Relaxed structures from a DFT study of Pt on Te's site in free-standing monolayer 2H-MoTe2

They can include metastable forms and reference structures, such as a clean host or a free molecule. Learned potentials proposed many of the starting structures, and made any amorphous part.

A slab (Mo36PtTe71, charge -2), relaxed in r2SCAN+rVV10:
108
Lattice="21.2375 0 0 -10.6187 18.3922 0 0 0 20" pbc="T T F"
Te 3.619 2.028 8.149
Te 17.597 2.015 8.122
Te 7.118 2.028 8.243
Te 14.108 2.022 8.238
Te -0.008 2.099 8.25
Te 1.778 5.128 8.245
Te -8.86 17.394 8.22
Te 8.851 17.386 8.21
Te 10.615 2.032 8.279
Te -1.756 5.112 8.253
Te 5.313 5.099 8.294
Te 8.856 5.11 8.273
Te 12.386 5.109 8.271
Te 15.935 5.089 8.299
Te -3.537 8.172 8.278
Te 0.003 8.178 8.29
Te 3.545 8.182 8.277
Te 7.083 8.182 8.286
Te 10.622 8.185 8.299
Te 14.161 8.177 8.288
Te -5.313 11.243 8.304
Te -1.771 11.235 8.283
Te 1.77 11.238 8.281
Te 5.314 11.246 8.301
Te 8.854 11.257 8.29
Te 12.386 11.256 8.291
Te -7.081 14.316 8.272
Te -3.538 14.296 8.271
Te -0.004 14.291 8.284
Te 3.53 14.295 8.268
Te 7.077 14.314 8.267
Te 10.618 14.341 8.307
Te 1.752 17.348 8.256
Te -5.303 17.366 8.281
Te -1.764 17.351 8.259
Te 5.292 17.361 8.279
Mo 3.521 0.045 10.027
Mo 14.111 0.002 10.049
Mo 17.715 0.045 10.018
Mo 21.221 0.003 10
Mo 5.341 2.988 10.036
Mo 15.893 2.966 10.032
Mo 19.232 3.017 9.961
Mo 1.97 3.054 9.973
Mo 7.112 0.004 10.053
Mo 8.848 3.062 10.064
Mo 12.386 3.061 10.063
Mo -3.506 6.132 10.06
Mo 0.021 6.137 10.07
Mo 3.524 6.143 10.061
Mo 7.1 6.132 10.067
Mo 10.622 6.121 10.073
Mo 14.143 6.125 10.066
Mo -5.304 9.185 10.082
Mo -1.774 9.203 10.078
Mo 1.778 9.207 10.077
Mo 5.312 9.191 10.081
Mo 8.845 9.213 10.083
Mo 12.398 9.211 10.084
Mo -7.091 12.286 10.083
Mo -3.527 12.271 10.08
Mo -0.001 12.251 10.078
Mo 3.526 12.272 10.077
Mo 7.092 12.287 10.08
Mo 10.619 12.277 10.083
Mo -5.302 15.311 10.065
Mo -1.777 15.323 10.068
Mo 1.77 15.323 10.066
Mo 5.297 15.305 10.06
Mo -8.822 15.384 10.063
Mo 8.814 15.384 10.06
Mo -0.003 18.365 10.061
Pt -0.022 2.242 11.345
Te 10.617 2.03 11.847
Te -1.744 5.013 11.82
Te 1.771 5.036 11.835
Te 5.304 5.069 11.814
Te 15.944 5.056 11.807
Te 10.615 14.368 11.838
Te -5.325 17.389 11.813
Te 5.318 17.387 11.803
Te -8.879 17.476 11.838
Te 8.861 17.472 11.842
Te 3.543 2.03 11.87
Te 7.089 2.028 11.861
Te 14.14 2.022 11.86
Te 17.682 2.013 11.877
Te 8.85 5.101 11.865
Te 12.392 5.099 11.866
Te -3.527 8.148 11.872
Te 0.004 8.166 11.859
Te 3.535 8.16 11.871
Te 7.079 8.167 11.871
Te 10.621 8.176 11.863
Te 14.165 8.161 11.87
Te -5.31 11.244 11.861
Te -1.77 11.235 11.875
Te 1.77 11.238 11.875
Te 5.312 11.249 11.86
Te 8.852 11.26 11.878
Te 12.387 11.259 11.878
Te -7.085 14.342 11.87
Te -3.541 14.31 11.871
Te -0.003 14.302 11.857
Te 3.536 14.311 11.869
Te 7.08 14.341 11.868
Te -1.772 17.363 11.862
Te 1.763 17.36 11.862

A slab (Mo36PtTe71, charge -2, net moment 2 μB), relaxed in HSE06:
108
Lattice="21.0747 0 0 -10.5374 18.2512 0 0 0 20" pbc="T T F"
Te 0.028 2.044 8.248
Te 3.587 2.017 8.171
Te 14.026 2.016 8.249
Te 17.502 1.996 8.153
Te -1.74 5.061 8.235
Te 1.784 5.14 8.171
Te 7.003 14.181 8.249
Te 8.724 17.2 8.153
Te -8.781 17.256 8.236
Te 7.057 2.016 8.25
Te 10.541 2.022 8.278
Te 5.272 5.072 8.28
Te 8.79 5.07 8.269
Te 12.298 5.069 8.268
Te 15.821 5.054 8.283
Te -3.508 8.113 8.256
Te 0.002 8.139 8.258
Te 3.519 8.146 8.251
Te 7.03 8.119 8.269
Te 10.544 8.115 8.286
Te 14.057 8.109 8.277
Te -5.269 11.153 8.284
Te -1.759 11.159 8.266
Te 1.752 11.168 8.259
Te 5.265 11.16 8.278
Te 8.782 11.158 8.268
Te 12.295 11.162 8.277
Te -7.021 14.199 8.256
Te -3.509 14.19 8.266
Te -0.005 14.192 8.273
Te 3.495 14.189 8.255
Te 10.531 14.216 8.283
Te -5.244 17.226 8.258
Te -1.746 17.227 8.259
Te 1.742 17.225 8.254
Te 5.24 17.221 8.268
Mo 1.925 3.139 9.947
Mo 3.554 0.023 10.022
Mo 17.566 0.002 10.009
Mo 5.296 3.001 10.028
Mo 15.803 2.978 10.029
Mo 19.181 2.982 9.959
Mo -3.482 6.095 10.036
Mo 0.041 6.108 10.022
Mo 3.491 6.128 10.028
Mo 7.043 6.094 10.05
Mo -1.766 9.137 10.049
Mo 1.765 9.156 10.046
Mo -8.756 15.23 10.036
Mo -5.264 15.196 10.049
Mo 5.248 15.18 10.042
Mo 8.724 15.239 10.029
Mo -3.482 18.243 10.046
Mo 3.476 18.248 10.042
Mo 10.416 18.163 9.959
Mo 8.785 3.042 10.054
Mo 12.301 3.042 10.055
Mo 10.545 6.075 10.06
Mo 14.048 6.076 10.055
Mo -5.256 9.115 10.06
Mo 5.27 9.129 10.054
Mo 8.778 9.137 10.06
Mo 12.306 9.133 10.063
Mo -7.028 12.184 10.06
Mo -3.504 12.173 10.058
Mo -0.001 12.165 10.055
Mo 3.496 12.179 10.054
Mo 7.029 12.173 10.055
Mo 10.53 12.17 10.055
Mo -1.759 15.21 10.055
Mo 1.755 15.209 10.052
Mo 0.002 18.231 10.054
Pt 0.105 2.089 11.397
Te 3.508 2.031 11.829
Te 7.029 2.019 11.836
Te 10.541 2.021 11.832
Te 14.054 2.015 11.836
Te 17.577 1.99 11.843
Te -1.707 4.983 11.773
Te 15.84 5.036 11.799
Te 1.756 5.065 11.829
Te 5.251 5.06 11.789
Te 8.78 5.068 11.843
Te 12.304 5.064 11.847
Te -3.494 8.091 11.843
Te 0.005 8.113 11.818
Te 3.506 8.12 11.837
Te 7.023 8.112 11.843
Te 10.541 8.114 11.838
Te 14.062 8.102 11.844
Te -5.267 11.154 11.836
Te -1.756 11.151 11.843
Te 1.753 11.159 11.845
Te 5.264 11.161 11.832
Te 8.781 11.165 11.847
Te 12.291 11.169 11.844
Te -7.034 14.222 11.843
Te -3.515 14.197 11.843
Te -0.003 14.194 11.836
Te 3.504 14.196 11.845
Te 7.016 14.205 11.836
Te 10.525 14.242 11.799
Te -5.265 17.241 11.819
Te -1.753 17.232 11.845
Te 1.753 17.23 11.845
Te 5.268 17.237 11.795
Te -8.832 17.324 11.773
Te 8.756 17.269 11.843

A slab (Mo36PtTe71, charge -2), relaxed in HSE06:
108
Lattice="21.0747 0 0 -10.5374 18.2512 0 0 0 20" pbc="T T F"
Te 17.459 2 8.128
Te 3.593 2.017 8.152
Te 7.066 2.01 8.245
Te 13.997 2.005 8.243
Te 1.767 5.101 8.244
Te -8.795 17.261 8.219
Te 8.786 17.257 8.217
Te 10.533 2.016 8.289
Te -0.005 2.097 8.279
Te 15.814 5.048 8.306
Te -1.741 5.076 8.261
Te 5.273 5.058 8.303
Te 8.789 5.07 8.276
Te 12.291 5.069 8.275
Te -3.511 8.111 8.278
Te 0.004 8.117 8.296
Te 3.52 8.125 8.277
Te 7.03 8.119 8.288
Te 10.541 8.121 8.307
Te 14.053 8.113 8.29
Te -5.273 11.156 8.309
Te -1.758 11.151 8.287
Te 1.756 11.155 8.283
Te 5.274 11.162 8.307
Te 8.787 11.169 8.292
Te 12.292 11.167 8.293
Te -7.027 14.205 8.274
Te -3.512 14.187 8.275
Te -0.005 14.183 8.292
Te 3.503 14.187 8.272
Te 7.023 14.205 8.27
Te 10.537 14.23 8.313
Te -5.266 17.237 8.294
Te -1.751 17.218 8.264
Te 1.737 17.215 8.261
Te 5.251 17.229 8.288
Mo 3.478 0.048 10.024
Mo 13.998 0.002 10.048
Mo 17.578 0.044 10.016
Mo 21.067 -0.001 9.996
Mo 15.766 2.939 10.031
Mo 1.97 3.048 9.973
Mo 5.306 2.956 10.035
Mo 19.075 2.995 9.963
Mo 7.063 0.008 10.052
Mo 8.776 3.041 10.063
Mo 12.293 3.04 10.062
Mo -3.48 6.093 10.056
Mo 0.026 6.091 10.065
Mo 3.496 6.105 10.055
Mo 7.052 6.087 10.064
Mo 10.541 6.07 10.072
Mo 14.031 6.079 10.065
Mo -1.765 9.134 10.074
Mo 1.769 9.142 10.073
Mo 5.273 9.121 10.077
Mo 8.775 9.143 10.08
Mo 12.307 9.141 10.081
Mo 15.811 9.113 10.078
Mo -7.041 12.192 10.079
Mo -3.5 12.178 10.077
Mo -0.001 12.156 10.075
Mo 3.498 12.179 10.075
Mo 7.042 12.195 10.077
Mo 10.539 12.177 10.079
Mo -5.264 15.188 10.062
Mo -1.767 15.207 10.067
Mo 1.758 15.207 10.065
Mo 5.257 15.184 10.058
Mo -8.75 15.267 10.058
Mo 8.745 15.265 10.057
Mo -0.005 18.219 10.061
Pt -0.012 2.235 11.366
Te 10.534 2.014 11.836
Te -1.734 4.982 11.807
Te 1.766 5.013 11.828
Te 5.263 5.03 11.797
Te 15.823 5.017 11.793
Te 0.005 8.107 11.845
Te -5.271 11.157 11.849
Te 5.272 11.164 11.847
Te -0.004 14.193 11.847
Te 10.535 14.256 11.824
Te -8.811 17.338 11.831
Te -5.289 17.259 11.797
Te 5.276 17.253 11.793
Te 8.795 17.338 11.828
Te 3.518 2.018 11.864
Te 7.037 2.011 11.857
Te 14.03 2.005 11.854
Te 17.539 1.998 11.872
Te 8.783 5.062 11.858
Te 12.297 5.06 11.859
Te -3.501 8.088 11.864
Te 3.511 8.103 11.861
Te 7.025 8.105 11.862
Te 10.54 8.112 11.85
Te 14.057 8.098 11.861
Te -1.757 11.149 11.865
Te 1.757 11.153 11.866
Te 8.785 11.173 11.868
Te 12.292 11.171 11.869
Te -7.032 14.23 11.861
Te -3.516 14.2 11.863
Te 3.509 14.2 11.861
Te 7.028 14.231 11.859
Te -1.759 17.229 11.856
Te 1.749 17.227 11.856

A slab (Mo36PtTe71, charge -2), relaxed in HSE06:
108
Lattice="21.0747 0 0 -10.5374 18.2512 0 0 0 20" pbc="T T F"
Te 17.478 1.976 8.127
Te 3.539 2.038 8.22
Te 1.811 5.169 8.15
Te 7.002 14.179 8.249
Te 8.723 17.196 8.159
Te -8.791 17.254 8.245
Te 0.015 2.046 8.262
Te 7.039 2.024 8.257
Te 10.532 2.023 8.283
Te 14.018 2.013 8.255
Te -1.701 5.03 8.268
Te 15.837 5.043 8.293
Te 5.281 5.082 8.283
Te 8.794 5.071 8.278
Te 12.305 5.067 8.271
Te -3.495 8.098 8.259
Te 0.013 8.146 8.257
Te 7.039 8.124 8.27
Te 10.553 8.114 8.291
Te 14.069 8.101 8.286
Te 3.531 8.159 8.259
Te -5.264 11.147 8.291
Te -1.758 11.156 8.273
Te 1.754 11.176 8.257
Te 5.269 11.167 8.28
Te 8.788 11.157 8.273
Te 12.301 11.158 8.282
Te -7.024 14.199 8.269
Te -3.515 14.191 8.271
Te -0.012 14.196 8.276
Te 3.49 14.192 8.257
Te 10.529 14.212 8.29
Te -5.256 17.231 8.261
Te -1.758 17.232 8.269
Te 1.733 17.227 8.255
Te 5.236 17.216 8.277
Mo 3.541 0.004 10.034
Mo 17.568 0.005 10.012
Mo 19.135 2.909 9.959
Mo 5.291 3.02 10.036
Mo 15.809 2.959 10.033
Mo 1.862 3.233 9.962
Mo -3.464 6.084 10.042
Mo 0.112 6.119 10.023
Mo 3.502 6.137 10.035
Mo 1.769 9.17 10.048
Mo -8.767 15.23 10.046
Mo 5.247 15.172 10.045
Mo 8.718 15.233 10.035
Mo 3.467 18.246 10.045
Mo 10.402 18.161 9.973
Mo 7.037 0.001 10.053
Mo 8.775 3.038 10.061
Mo 12.294 3.044 10.059
Mo 7.048 6.105 10.055
Mo 10.556 6.074 10.065
Mo 14.056 6.064 10.061
Mo -5.241 9.106 10.066
Mo -1.759 9.128 10.053
Mo 5.286 9.14 10.058
Mo 8.785 9.135 10.065
Mo 12.314 9.13 10.069
Mo -7.025 12.177 10.067
Mo -3.504 12.173 10.064
Mo 0.003 12.168 10.058
Mo 3.495 12.183 10.056
Mo 7.034 12.177 10.058
Mo 10.534 12.165 10.061
Mo -5.264 15.203 10.057
Mo -1.767 15.21 10.06
Mo 1.75 15.213 10.055
Mo -0.003 18.234 10.058
Pt 0.097 2.076 11.407
Te -1.658 4.945 11.741
Te 7.013 2.026 11.846
Te 10.533 2.022 11.838
Te 14.046 2.011 11.838
Te 3.467 2.053 11.804
Te 15.856 5.024 11.803
Te 5.261 5.072 11.801
Te 8.784 5.069 11.845
Te 0.017 8.119 11.824
Te 3.518 8.138 11.836
Te 10.549 8.112 11.843
Te 14.073 8.094 11.847
Te -5.261 11.147 11.842
Te -1.753 11.148 11.843
Te 5.268 11.169 11.835
Te -7.035 14.22 11.847
Te -0.007 14.196 11.839
Te 3.499 14.198 11.848
Te 7.012 14.202 11.844
Te 10.519 14.235 11.808
Te -5.273 17.244 11.834
Te -1.763 17.236 11.846
Te 5.263 17.232 11.793
Te -8.841 17.317 11.79
Te 17.557 1.965 11.873
Te 1.778 5.107 11.869
Te 12.31 5.061 11.855
Te -3.479 8.076 11.851
Te 7.032 8.118 11.851
Te 1.755 11.167 11.851
Te 8.785 11.164 11.851
Te 12.296 11.164 11.851
Te -3.518 14.197 11.851
Te 1.745 17.23 11.851
Te 8.744 17.262 11.851

A slab (Mo36PtTe71, charge +2), relaxed in HSE06:
108
Lattice="21.0747 0 0 -10.5374 18.2512 0 0 0 20" pbc="T T F"
Te -1.768 5.095 8.113
Te -8.767 17.215 8.117
Te 0.007 2.034 8.238
Te 3.511 2.042 8.204
Te 17.561 2.028 8.218
Te 1.768 5.062 8.204
Te 15.808 5.075 8.244
Te 10.542 14.195 8.247
Te 8.782 17.236 8.222
Te 7.031 2.035 8.255
Te 10.53 2.031 8.275
Te 14.05 2.037 8.282
Te 5.258 5.064 8.292
Te 8.778 5.071 8.277
Te 12.285 5.07 8.275
Te -3.519 8.101 8.274
Te 0.009 8.095 8.28
Te 3.522 8.114 8.255
Te 7.024 8.108 8.276
Te 10.527 8.106 8.268
Te 14.036 8.112 8.264
Te 5.268 11.146 8.275
Te 8.777 11.146 8.276
Te 12.287 11.142 8.264
Te -5.271 11.152 8.265
Te -1.756 11.156 8.259
Te 1.762 11.155 8.272
Te -7.037 14.194 8.273
Te -3.51 14.195 8.259
Te 0.003 14.197 8.275
Te 3.521 14.198 8.281
Te 7.032 14.189 8.279
Te -1.752 17.242 8.273
Te 1.762 17.243 8.28
Te 5.267 17.236 8.259
Te -5.28 17.253 8.281
Mo 3.404 0.017 10.015
Mo 17.57 0.008 10.047
Mo 5.247 2.995 10.048
Mo 1.793 3.063 9.989
Mo 15.848 3.067 10.043
Mo -1.819 3.194 9.962
Mo -3.467 6.01 10.03
Mo -0.042 5.981 10.014
Mo 3.461 6.09 10.047
Mo -1.759 9.125 10.046
Mo -5.272 15.206 10.046
Mo 8.816 15.228 10.044
Mo -8.818 15.284 10.031
Mo -10.438 18.13 9.966
Mo 7.028 0.027 10.053
Mo 10.542 0.008 10.066
Mo 14.079 0.002 10.064
Mo 8.77 3.043 10.066
Mo 12.287 3.043 10.065
Mo 7.025 6.084 10.066
Mo 10.536 6.089 10.067
Mo 14.067 6.08 10.054
Mo 1.781 9.115 10.053
Mo 5.265 9.115 10.066
Mo 8.784 9.121 10.067
Mo 12.279 9.117 10.06
Mo 15.79 9.119 10.053
Mo -3.513 12.167 10.054
Mo -0.003 12.161 10.059
Mo 3.521 12.167 10.066
Mo 7.022 12.163 10.065
Mo 10.543 12.182 10.054
Mo 14.037 12.158 10.053
Mo -1.763 15.21 10.059
Mo 1.761 15.213 10.066
Mo 5.288 15.232 10.064
Pt -0.16 1.943 11.457
Te 3.445 2.021 11.829
Te 14.075 2.045 11.836
Te 17.625 2.048 11.823
Te 1.716 5.015 11.828
Te 5.24 5.054 11.82
Te 15.826 5.077 11.842
Te -3.507 8.079 11.814
Te 0.003 8.063 11.797
Te 14.044 8.109 11.849
Te -1.76 11.144 11.847
Te 1.755 11.145 11.847
Te 12.289 11.15 11.849
Te -5.272 11.152 11.842
Te -7.05 14.215 11.816
Te -3.522 14.197 11.847
Te -0.004 14.193 11.848
Te 7.051 14.207 11.839
Te 10.552 14.209 11.841
Te -1.764 17.241 11.847
Te -5.31 17.264 11.798
Te 8.83 17.28 11.82
Te 7.008 2.029 11.858
Te 10.531 2.031 11.859
Te -1.723 5.038 11.887
Te 8.776 5.07 11.859
Te 12.297 5.074 11.851
Te 3.506 8.097 11.858
Te 7.022 8.107 11.859
Te 10.532 8.109 11.863
Te 5.268 11.146 11.859
Te 8.786 11.155 11.85
Te 3.524 14.199 11.851
Te 1.765 17.245 11.852
Te 5.285 17.246 11.861
Te -8.791 17.282 11.886

A slab (Mo36PtTe71, charge +1, net moment 1 μB), relaxed in HSE06:
108
Lattice="21.0747 0 0 -10.5374 18.2512 0 0 0 20" pbc="T T F"
Te -1.77 5.087 8.147
Te -8.773 17.216 8.146
Te 0.01 2.034 8.223
Te 3.514 2.045 8.195
Te 17.56 2.042 8.211
Te 1.772 5.064 8.194
Te 8.792 17.229 8.211
Te 7.029 2.034 8.252
Te 10.533 2.032 8.278
Te 14.046 2.034 8.262
Te 5.261 5.065 8.286
Te 8.778 5.071 8.268
Te 12.288 5.07 8.269
Te 15.805 5.072 8.264
Te -3.519 8.113 8.255
Te 0.004 8.096 8.277
Te 3.52 8.113 8.252
Te 7.025 8.109 8.269
Te 10.531 8.108 8.275
Te 14.041 8.112 8.26
Te 5.27 11.148 8.278
Te 8.778 11.149 8.269
Te 12.29 11.146 8.26
Te -5.27 11.153 8.27
Te -1.755 11.155 8.255
Te 1.761 11.154 8.262
Te -7.028 14.189 8.255
Te -3.511 14.196 8.255
Te 0.004 14.198 8.275
Te 3.52 14.198 8.269
Te 7.028 14.189 8.263
Te 10.539 14.194 8.264
Te -5.28 17.249 8.277
Te -1.753 17.241 8.262
Te 1.762 17.243 8.269
Te 5.276 17.242 8.268
Mo 3.423 0.029 10.01
Mo 7.031 0.022 10.047
Mo 17.6 0.022 10.031
Mo 5.248 3 10.041
Mo 15.825 3.034 10.041
Mo -1.79 3.135 9.967
Mo 1.79 3.063 9.976
Mo -0.018 5.993 10.01
Mo -3.472 6.061 10.029
Mo 3.466 6.087 10.041
Mo -1.769 9.125 10.042
Mo 1.779 9.121 10.047
Mo 15.8 9.113 10.05
Mo -3.505 12.172 10.05
Mo 14.035 12.169 10.05
Mo -5.276 15.198 10.041
Mo 8.785 15.23 10.041
Mo -8.781 15.256 10.029
Mo -10.472 18.176 9.966
Mo 14.064 0.013 10.055
Mo 8.765 3.048 10.059
Mo 12.301 3.045 10.059
Mo 7.03 6.087 10.059
Mo 10.534 6.078 10.061
Mo 14.049 6.088 10.052
Mo 5.266 9.109 10.06
Mo 8.775 9.126 10.062
Mo 12.293 9.126 10.057
Mo 0 12.156 10.052
Mo 3.511 12.17 10.058
Mo 7.031 12.173 10.06
Mo 10.541 12.165 10.052
Mo -1.766 15.215 10.052
Mo 1.769 15.217 10.057
Mo 5.287 15.215 10.055
Mo 0.001 18.249 10.058
Pt -0.084 1.979 11.518
Te 3.442 2.025 11.821
Te 7.006 2.028 11.848
Te 10.533 2.03 11.841
Te 14.069 2.037 11.844
Te 17.63 2.048 11.818
Te -1.728 5.04 11.85
Te 1.719 5.012 11.822
Te 5.244 5.056 11.814
Te 12.297 5.071 11.848
Te 15.824 5.072 11.82
Te -3.507 8.093 11.827
Te 0 8.066 11.79
Te 3.503 8.096 11.848
Te 10.535 8.11 11.846
Te 14.049 8.11 11.847
Te -1.757 11.145 11.841
Te 1.755 11.145 11.843
Te 5.268 11.149 11.842
Te -5.27 11.153 11.83
Te 8.784 11.156 11.848
Te 12.292 11.154 11.847
Te -7.039 14.21 11.827
Te -3.52 14.199 11.841
Te -0.001 14.195 11.833
Te 3.523 14.2 11.845
Te 7.043 14.208 11.844
Te 10.548 14.21 11.821
Te -1.765 17.241 11.843
Te 1.766 17.244 11.845
Te -5.309 17.261 11.79
Te 5.298 17.255 11.829
Te 8.832 17.287 11.818
Te 8.775 5.069 11.854
Te 7.021 8.107 11.854
Te -8.793 17.277 11.851

A slab (Mo36PtTe71), relaxed in HSE06:
108
Lattice="21.0747 0 0 -10.5374 18.2512 0 0 0 20" pbc="T T F"
Te 0 2.032 8.199
Te 3.52 2.045 8.163
Te 7.031 2.032 8.235
Te 14.044 2.032 8.236
Te 17.555 2.045 8.163
Te -1.774 5.071 8.163
Te 1.773 5.071 8.162
Te -3.517 8.119 8.235
Te 3.517 8.12 8.234
Te -1.757 11.156 8.244
Te 1.756 11.157 8.244
Te -7.023 14.192 8.235
Te -3.512 14.197 8.244
Te 3.512 14.198 8.244
Te 7.023 14.192 8.234
Te -8.792 17.227 8.164
Te -1.756 17.24 8.245
Te 1.756 17.24 8.245
Te 8.792 17.227 8.164
Te 10.538 2.031 8.271
Te 5.264 5.07 8.266
Te 8.783 5.073 8.251
Te 12.293 5.073 8.251
Te 15.811 5.07 8.268
Te 0 8.098 8.264
Te 7.027 8.114 8.25
Te 10.538 8.114 8.271
Te 14.048 8.114 8.251
Te -5.27 11.155 8.27
Te 5.27 11.156 8.269
Te 8.782 11.154 8.25
Te 12.293 11.154 8.251
Te 0 14.198 8.266
Te 10.537 14.203 8.266
Te -5.281 17.247 8.264
Te 5.281 17.248 8.264
Mo 1.795 3.066 9.94
Mo 19.28 3.067 9.941
Mo 10.537 18.213 9.942
Mo 3.437 0.047 9.991
Mo 7.035 0.02 10.03
Mo 14.039 0.02 10.031
Mo 17.638 0.046 9.992
Mo 5.248 3.003 10.017
Mo 15.827 3.002 10.018
Mo 8.763 3.052 10.042
Mo 12.312 3.052 10.043
Mo 0 5.997 9.991
Mo -3.466 6.091 10.018
Mo 3.466 6.091 10.016
Mo 7.035 6.092 10.039
Mo 10.537 6.073 10.047
Mo 14.039 6.092 10.041
Mo -1.777 9.128 10.03
Mo 1.777 9.128 10.029
Mo 5.266 9.109 10.041
Mo 8.77 9.134 10.046
Mo 12.305 9.134 10.047
Mo 15.809 9.109 10.042
Mo -3.499 12.178 10.041
Mo 0 12.153 10.039
Mo 3.499 12.178 10.04
Mo 7.041 12.182 10.041
Mo 10.537 12.159 10.039
Mo 14.034 12.182 10.041
Mo -8.756 15.25 10.017
Mo -5.278 15.194 10.03
Mo -1.771 15.22 10.04
Mo 1.771 15.22 10.04
Mo 5.278 15.194 10.03
Mo 8.756 15.25 10.016
Mo 0 18.239 10.042
Pt 0 2.035 11.56
Te 3.439 2.034 11.799
Te 7.003 2.031 11.827
Te 10.537 2.03 11.815
Te 14.072 2.031 11.828
Te 17.636 2.033 11.8
Te -1.723 5.007 11.799
Te 1.724 5.007 11.798
Te 5.244 5.059 11.786
Te 8.775 5.071 11.837
Te 12.299 5.071 11.838
Te 15.831 5.058 11.788
Te -3.502 8.096 11.827
Te 0 8.063 11.771
Te 3.502 8.096 11.826
Te 7.02 8.11 11.836
Te 10.537 8.114 11.824
Te 14.054 8.11 11.837
Te -1.755 11.146 11.83
Te 1.755 11.146 11.829
Te -5.269 11.157 11.815
Te 5.269 11.156 11.814
Te 8.783 11.162 11.836
Te 12.292 11.162 11.836
Te -7.036 14.217 11.826
Te -3.521 14.204 11.83
Te 0 14.198 11.813
Te 3.521 14.204 11.829
Te 7.036 14.216 11.826
Te 10.537 14.226 11.787
Te -1.766 17.243 11.83
Te 1.766 17.243 11.83
Te -8.822 17.301 11.798
Te -5.313 17.265 11.772
Te 5.313 17.265 11.772
Te 8.822 17.301 11.798

A slab (Mo36PtTe71, charge -1, net moment 1 μB), relaxed in HSE06:
108
Lattice="21.0747 0 0 -10.5374 18.2512 0 0 0 20" pbc="T T F"
Te 3.578 2.014 8.144
Te 17.498 2.013 8.141
Te 7.055 2.017 8.247
Te 14.022 2.016 8.245
Te 0.001 2.069 8.241
Te -1.762 5.083 8.22
Te 1.766 5.082 8.222
Te -8.794 17.243 8.207
Te 8.798 17.242 8.206
Te 10.539 2.02 8.279
Te 5.271 5.059 8.282
Te 8.787 5.069 8.267
Te 12.291 5.069 8.267
Te 15.808 5.059 8.282
Te -3.514 8.119 8.262
Te 0.002 8.132 8.26
Te 3.517 8.119 8.262
Te 7.027 8.113 8.278
Te 10.539 8.115 8.291
Te 14.051 8.113 8.277
Te -5.271 11.157 8.291
Te -1.758 11.159 8.27
Te 1.761 11.158 8.27
Te 5.275 11.157 8.291
Te 8.786 11.158 8.279
Te 12.293 11.158 8.279
Te -7.025 14.195 8.262
Te -3.509 14.192 8.264
Te 0.001 14.192 8.281
Te 3.512 14.191 8.264
Te 7.028 14.195 8.261
Te 10.539 14.212 8.296
Te -5.269 17.233 8.282
Te -1.749 17.227 8.259
Te 1.752 17.226 8.258
Te 5.272 17.233 8.282
Mo 3.469 0.038 10.015
Mo 7.051 0.007 10.045
Mo 14.026 0.007 10.045
Mo 17.61 0.038 10.014
Mo 1.915 3.01 9.956
Mo 5.279 2.98 10.028
Mo 15.799 2.979 10.027
Mo 19.16 3.011 9.953
Mo -3.493 6.092 10.038
Mo 0.002 6.103 10.028
Mo 3.497 6.093 10.039
Mo -8.753 15.253 10.046
Mo 8.756 15.253 10.046
Mo 10.539 18.241 9.984
Mo 8.778 3.043 10.055
Mo 12.3 3.043 10.055
Mo 7.042 6.08 10.056
Mo 10.539 6.072 10.063
Mo 14.037 6.08 10.056
Mo -5.264 9.116 10.064
Mo -1.763 9.135 10.054
Mo 1.766 9.134 10.054
Mo 5.267 9.117 10.064
Mo 8.775 9.133 10.069
Mo 12.303 9.134 10.069
Mo -3.503 12.178 10.063
Mo 0.002 12.159 10.061
Mo 3.506 12.178 10.062
Mo 7.042 12.184 10.066
Mo 10.539 12.165 10.067
Mo 14.036 12.183 10.066
Mo -5.268 15.187 10.052
Mo -1.764 15.212 10.057
Mo 1.767 15.212 10.057
Mo 5.272 15.186 10.051
Mo 0.002 18.23 10.055
Pt -0.001 2.156 11.482
Te 7.026 2.019 11.841
Te 10.539 2.019 11.832
Te 14.052 2.019 11.84
Te 17.572 2.011 11.85
Te -1.732 4.999 11.795
Te 1.737 5.001 11.795
Te 5.255 5.039 11.801
Te 15.823 5.038 11.8
Te -3.5 8.094 11.845
Te 0.002 8.106 11.831
Te 3.504 8.094 11.845
Te 10.539 8.109 11.844
Te -5.268 11.156 11.839
Te -1.755 11.151 11.849
Te 1.759 11.151 11.849
Te 5.272 11.157 11.839
Te -7.032 14.218 11.85
Te 0.002 14.195 11.836
Te 7.035 14.218 11.85
Te 10.539 14.234 11.816
Te -1.758 17.234 11.847
Te 1.761 17.234 11.846
Te -8.811 17.315 11.821
Te -5.293 17.253 11.794
Te 5.297 17.253 11.792
Te 8.815 17.315 11.82
Te 3.506 2.012 11.851
Te 8.781 5.063 11.851
Te 12.298 5.063 11.851
Te 7.021 8.102 11.851
Te 14.057 8.102 11.851
Te 8.785 11.162 11.858
Te 12.294 11.162 11.859
Te -3.514 14.2 11.851
Te 3.517 14.201 11.851
